Relaxed surfaces of ZnGaON (Pmc21)

Miller indices refer to the conventional cell with roughly a = 3.3 Å, b = 5.6 Å, c = 5.3 Å. A slab's termination, or an adsorbate's site, needn't be the most stable one. Unless it was free, the lattice is the bulk crystal's, which may come from another functional.

A (010) slab (6 Ga, 6 N, 6 O and 6 Zn atoms), relaxed in r2SCAN+rVV10:
24
Lattice="3.2191 0 0 0 5.2158 0 0 0 28.5818" pbc="T T F"
O 0 4.669 7.031
Zn 0 2.751 7.202
Ga 1.61 0.064 7.866
N 1.61 1.955 7.862
Ga 1.61 2.692 9.639
N 1.61 4.574 9.658
O 0 2.069 10.538
Zn 0 5.202 10.547
Zn 0 2.607 12.505
O 0 4.678 12.523
Ga 1.61 0.073 13.446
N 1.61 1.956 13.39
Ga 1.61 2.681 15.136
N 1.61 4.564 15.192
O 0 2.07 16.059
Zn 0 5.215 16.077
Zn 0 2.594 18.035
O 0 4.677 18.044
Ga 1.61 0.084 18.943
N 1.61 1.966 18.924
Ga 1.61 2.672 20.716
N 1.61 4.563 20.72
Zn 0 0.143 21.38
O 0 2.061 21.551

A (010) slab (8 Ga, 8 N, 8 O and 8 Zn atoms), relaxed in r2SCAN+rVV10 with the first 12 atoms held:
32
Lattice="3.2191 0 0 0 5.2158 0 0 0 34.105" pbc="T T F"
N 1.61 1.968 13.386
Ga 1.61 0.086 13.452
Ga 1.61 2.694 15.13
N 1.61 4.576 15.195
Zn 0 0.006 16.089
O 0 2.082 16.056
Zn 0 2.614 18.016
O 0 4.69 18.049
N 1.61 1.968 18.91
Ga 1.61 0.086 18.975
Ga 1.61 2.694 20.653
N 1.61 4.576 20.719
O 0 4.678 7.033
Zn 0 2.759 7.202
Ga 1.61 0.072 7.868
N 1.61 1.964 7.862
Ga 1.61 2.7 9.638
N 1.61 4.583 9.659
O 0 2.078 10.538
Zn 0 5.21 10.55
Zn 0 2.619 12.503
O 0 4.691 12.526
Zn 0 0.012 21.602
O 0 2.083 21.579
Zn 0 2.603 23.555
O 0 4.686 23.567
N 1.61 1.975 24.446
Ga 1.61 0.092 24.466
Ga 1.61 2.68 26.237
N 1.61 4.572 26.243
Zn 0 0.151 26.903
O 0 2.07 27.072
